Relaxed structures: Fd-3m Ge(100) on C2/m As2Te3(100)

5 cells of Ge(100) on 2 of As2Te3(100), with [011] along [010]; the film is strained by +0.5% and +0.2% in the plane and −0.3% along its normal. The learned potential PET-MAD placed the film on the substrate, for up to three pairs of terminations. DFT then relaxed up to 6 Å on each side of the interface, with the rest of the substrate held and the rest of the film rigid, and the same atoms of each slab alone.

The strained slab of Fd-3m Ge(100) alone (Ge80H10), relaxed in r2SCAN+rVV10:
90
Lattice="4.0217 0 0 0 20.045 0 0 0 35.84" pbc="T T F"
Ge 2.821 2.259 7.009
Ge 2.821 6.269 7.009
Ge 2.82 10.277 7.009
Ge 2.82 14.286 7.009
Ge 2.821 18.295 7.009
Ge 3.61 0.255 8.245
Ge 3.61 4.264 8.245
Ge 3.61 8.273 8.245
Ge 3.61 12.282 8.245
Ge 3.61 16.291 8.245
Ge 1.569 0.252 9.713
Ge 1.569 4.261 9.713
Ge 1.569 8.271 9.713
Ge 1.569 12.279 9.713
Ge 1.569 16.288 9.713
Ge 1.576 2.257 11.136
Ge 1.576 6.266 11.136
Ge 1.576 10.275 11.136
Ge 1.576 14.284 11.136
Ge 1.576 18.293 11.136
Ge 3.585 2.256 12.553
Ge 3.585 6.265 12.553
Ge 3.585 10.274 12.553
Ge 3.585 14.283 12.553
Ge 3.585 18.292 12.553
Ge 3.585 0.252 13.966
Ge 3.585 4.261 13.966
Ge 3.585 8.27 13.966
Ge 3.585 12.279 13.966
Ge 3.585 16.288 13.966
Ge 1.574 0.252 15.374
Ge 1.574 4.261 15.374
Ge 1.574 8.27 15.374
Ge 1.574 12.279 15.374
Ge 1.574 16.288 15.374
Ge 1.574 2.256 16.787
Ge 1.574 6.265 16.787
Ge 1.574 10.274 16.787
Ge 1.574 14.283 16.787
Ge 1.574 18.292 16.787
Ge 3.585 2.256 18.195
Ge 3.585 6.265 18.195
Ge 3.585 10.274 18.195
Ge 3.585 14.283 18.195
Ge 3.585 18.292 18.195
Ge 3.585 0.252 19.609
Ge 3.585 4.261 19.609
Ge 3.585 8.27 19.609
Ge 3.585 12.279 19.609
Ge 3.585 16.288 19.609
Ge 1.574 0.252 21.017
Ge 1.574 4.261 21.017
Ge 1.574 8.27 21.017
Ge 1.574 12.279 21.017
Ge 1.574 16.288 21.017
Ge 1.574 2.256 22.43
Ge 1.574 6.265 22.43
Ge 1.574 10.274 22.43
Ge 1.574 14.283 22.43
Ge 1.574 18.292 22.43
Ge 3.586 2.26 23.839
Ge 3.586 6.269 23.839
Ge 3.586 10.278 23.839
Ge 3.586 14.287 23.839
Ge 3.586 18.296 23.839
Ge 3.588 0.257 25.259
Ge 3.588 4.266 25.259
Ge 3.588 8.274 25.259
Ge 3.588 12.284 25.259
Ge 3.588 16.293 25.259
Ge 1.578 0.26 26.661
Ge 1.578 4.269 26.661
Ge 1.578 8.278 26.661
Ge 1.578 12.287 26.661
Ge 1.578 16.296 26.661
Ge 1.579 2.265 28.036
Ge 1.579 6.274 28.036
Ge 1.579 10.283 28.036
Ge 1.579 14.292 28.036
Ge 1.579 18.301 28.036
H 0.383 2.264 28.973
H 2.771 2.271 28.978
H 0.383 6.272 28.973
H 2.771 6.28 28.978
H 0.383 10.281 28.973
H 2.771 10.289 28.978
H 0.383 14.29 28.973
H 2.771 14.298 28.978
H 0.383 18.299 28.973
H 2.771 18.307 28.978
